Relaxed surfaces of AlSbO4 (P2/c)

Miller indices refer to the conventional cell with roughly a = 4.5 Å, b = 5.4 Å, c = 5.0 Å, beta = 91.0°. A slab's termination, or an adsorbate's site, needn't be the most stable one. Unless it was free, the lattice is the bulk crystal's, which may come from another functional.

A (11-1) slab (8 Al, 32 O and 8 Sb atoms), relaxed in r2SCAN:
48
Lattice="6.6603 0 0 -3.002 6.3746 0 0 0 25.2378" pbc="T T F"
O -0.441 4.69 7.164
O 4.187 2.573 7.596
O 2.212 4.396 7.551
O 0.573 2.144 8.116
Al 2.464 2.694 8.138
Sb 0.943 5.667 8.203
O 2.481 0.706 8.29
Sb -0.987 3.355 8.45
Al 0.676 0.39 8.79
O 5.416 0.378 8.955
O -2.213 4.94 9.206
O 0.35 4.573 9.695
O 2.605 2.953 9.985
O 5.208 2.694 10.321
O 0.625 0.902 10.533
Al 5.4 0.882 10.876
O 3.554 0.514 11.039
Sb 3.945 4.188 10.959
O 2.452 5.393 11.289
Sb 2.117 1.739 11.458
Al 0.587 5.016 11.491
O -1.269 5.035 11.913
O 0.787 3.194 12.042
O 3.414 2.956 12.456
O 5.592 1.242 12.781
O 1.559 1.004 13.196
O 0.613 5.538 13.324
Al -1.243 5.557 13.747
Sb 0.228 2.459 13.78
O 3.552 5.18 13.949
O -1.208 3.684 14.199
Sb 5.061 0.01 14.279
Al 3.606 3.316 14.362
O 1.721 3.296 14.705
O 3.798 1.504 14.917
O -0.26 1.245 15.253
O -1.006 6 15.543
O 1.557 5.633 16.032
O 3.59 3.82 16.282
Al 1.669 3.808 16.448
Sb 3.333 0.843 16.787
O -0.135 3.492 16.948
Sb -1.599 4.906 17.034
Al -0.118 1.504 17.1
O 1.773 2.054 17.122
O 4.819 1.625 17.642
O -2.868 6.177 17.687
O -0.215 5.883 18.073

A (011) slab (6 Al, 24 O and 6 Sb atoms), relaxed in r2SCAN:
36
Lattice="4.4626 0 0 0.0179 7.3497 0 0 0 25.0367" pbc="T T F"
O 1.093 3.158 7.159
O 3.33 0.553 7.512
Al 2.216 1.9 7.731
O 0.81 5.88 7.892
Sb 0.19 4.166 8.55
O 3.259 2.866 8.8
Sb 4.345 7.208 9.014
O 1.241 1.288 9.084
O 3.339 5.5 9.496
O 1.251 3.857 10.098
Al 2.244 2.266 10.439
O 3.401 0.777 10.55
O 1.021 6.548 10.721
Al 2.253 5.114 11.058
O 3.254 3.503 11.402
O 1.06 1.844 11.817
Sb 0.015 0.115 12.163
O 3.237 6.013 12.367
O 1.262 4.641 12.67
Sb 4.465 3.189 12.873
O 3.421 1.46 13.22
O 1.245 7.151 13.634
Al 2.245 5.54 13.978
O 3.477 4.106 14.315
O 1.079 2.528 14.486
Al 2.236 1.038 14.597
O 3.247 6.797 14.939
O 1.16 5.153 15.541
O 3.24 2.016 15.952
Sb 0.154 3.446 16.023
O 1.221 0.438 16.236
Sb 4.308 6.488 16.487
O 3.688 4.774 17.145
Al 2.265 1.404 17.306
O 1.151 2.751 17.524
O 3.387 0.146 17.878

A (22-1) slab (14 Al, 56 O and 14 Sb atoms), relaxed in r2SCAN:
84
Lattice="7.0462 0 0 2.849 10.4526 0 0 0 26.6292" pbc="T T F"
O 6.864 4.982 7.221
O 5.841 2.516 8.043
O 4.279 4.752 8.087
O 4.126 7.187 8.16
O 2.137 4.03 8.39
Sb 5.756 5.999 8.379
O 3.346 1.526 8.491
Al 2.787 5.81 8.54
Al 4.187 3.04 8.61
Sb 7.395 3.417 8.601
O 8.303 6.735 8.68
O 7.278 9.282 8.773
O 4.588 9.804 9.655
Sb 3.516 0.168 9.801
O 0.805 1.906 9.817
O 6.638 4.742 9.82
O 5.903 7.262 9.863
Al 4.177 7.987 10.02
Al 0.114 0.189 10.125
Sb 7.816 7.942 10.121
O 3.384 6.16 10.244
O 2.527 8.826 10.162
O 5.425 0.892 10.341
O 4.335 3.46 10.428
O 6.912 9.29 11.346
O 3.055 1.41 11.36
O 1.753 3.985 11.365
O 7.943 6.573 11.537
Sb 3.481 4.822 11.623
Al 7.106 4.871 11.64
Al 1.325 2.186 11.695
Sb 4.936 2.1 11.835
O 0.557 0.458 11.852
O 6.65 3.016 11.932
O 5.365 5.537 12.015
O 4.397 8.155 11.997
O 4.035 3.458 13.013
O 8.864 8.634 13.033
O 3.064 6.099 13.066
O 5.096 0.735 13.182
Sb 3.535 9.491 13.175
Al 7.154 9.463 13.225
O 7.586 5.117 13.448
Al 8.377 6.842 13.404
Sb 4.951 6.813 13.454
O 1.601 2.394 13.617
O 6.668 7.67 13.596
O 5.421 10.206 13.563
O 0.271 0.315 14.614
O 4.089 8.15 14.633
O 6.032 2.836 14.697
Sb 7.747 3.752 14.794
O 5.079 5.394 14.777
Al 4.311 3.666 14.934
Sb 2.155 1.03 15.006
Al 5.576 0.981 14.989
O 7.588 9.731 15.093
O 3.883 1.867 15.264
O 2.581 4.442 15.27
O 8.619 7.014 15.283
O 1.301 2.392 16.201
O 7.257 4.96 16.288
O 5.101 10.145 16.385
Al 5.522 5.663 16.504
O 5.958 7.478 16.467
Sb 7.715 8.362 16.508
Al 4.308 8.318 16.609
O 6.044 1.11 16.81
O 4.831 3.945 16.812
Sb 2.12 5.684 16.828
O 2.582 9.043 16.766
O 3.897 6.501 16.974
O 8.254 7.022 17.856
O 7.229 9.569 17.95
Sb 5.288 2.435 18.028
Al 1.449 2.812 18.019
Al 2.849 0.042 18.089
O 2.29 4.326 18.138
O 3.499 1.822 18.239
Sb 9.775 10.306 18.25
O 1.357 1.1 18.542
O 4.359 9.118 18.469
O 6.841 3.336 18.586
O 5.818 0.87 19.408

A (010) slab (4 Al, 16 O and 4 Sb atoms), relaxed in r2SCAN:
24
Lattice="4.4626 0 0 0.0179 4.9279 0 0 0 24.0199" pbc="T T F"
O 3.289 2.618 7.123
O 1.201 4.774 7.123
Al 2.236 1.232 7.659
Sb 0.013 3.696 8.225
O 3.402 0.372 8.688
O 1.07 2.092 8.688
O 3.426 2.88 9.902
O 1.064 4.512 9.902
Sb 0.004 1.232 10.257
Al 2.245 3.696 11.179
O 3.225 0.356 11.438
O 1.246 2.108 11.438
O 3.234 2.82 12.582
O 1.255 4.572 12.582
Al 2.236 1.232 12.841
Sb 0.013 3.696 13.763
O 3.417 0.416 14.118
O 1.055 2.048 14.118
O 3.411 2.836 15.332
O 1.079 4.556 15.332
Sb 0.004 1.232 15.795
Al 2.245 3.696 16.361
O 3.28 0.154 16.897
O 1.192 2.31 16.897
